Relaxed structures: P63/mmc Hf(0001) on Fd-3m C(110)

8 cells of Hf(0001) on 8 of C(110), with [1-540] along [3-3-2]; the film is strained by +3.8% and −1.7% in the plane and −0.7% along its normal. The learned potential PET-MAD placed the film on the substrate, for up to three pairs of terminations. DFT then relaxed up to 6 Å on each side of the interface, with the rest of the substrate held and the rest of the film rigid, and the same atoms of each slab alone.

The strained slab of P63/mmc Hf(0001) alone (Hf40), relaxed in r2SCAN+rVV10:
40
Lattice="-7.5494 -3.5588 0 5.0329 -7.1176 0 0 0 23.04" pbc="T T F"
Hf 1.367 -8.464 6.614
Hf -1.779 -7.574 6.614
Hf -4.927 -6.684 6.615
Hf 3.568 -6.239 6.616
Hf 0.423 -5.35 6.613
Hf -2.725 -4.458 6.615
Hf -5.869 -3.57 6.614
Hf -0.521 -2.236 6.614
Hf -2.151 -9.407 8.981
Hf 0.05 -7.183 8.98
Hf -3.095 -6.294 8.98
Hf -6.242 -5.403 8.981
Hf 2.251 -4.959 8.981
Hf -0.893 -4.07 8.98
Hf -4.04 -3.18 8.982
Hf -1.837 -0.957 8.981
Hf 1.346 -8.425 11.52
Hf -1.8 -7.535 11.52
Hf -4.945 -6.646 11.52
Hf 3.548 -6.201 11.52
Hf 0.402 -5.311 11.52
Hf -2.744 -4.422 11.52
Hf -5.889 -3.532 11.52
Hf -0.542 -2.197 11.52
Hf -2.153 -9.393 14.069
Hf 0.049 -7.168 14.069
Hf -3.097 -6.279 14.069
Hf -6.242 -5.389 14.069
Hf 2.251 -4.944 14.069
Hf -0.895 -4.054 14.069
Hf -4.04 -3.165 14.069
Hf -1.838 -0.941 14.069
Hf 1.376 -8.464 16.466
Hf -1.769 -7.574 16.466
Hf -4.915 -6.684 16.466
Hf 3.578 -6.239 16.466
Hf 0.433 -5.35 16.466
Hf -2.713 -4.46 16.466
Hf -5.858 -3.57 16.466
Hf -0.511 -2.236 16.466
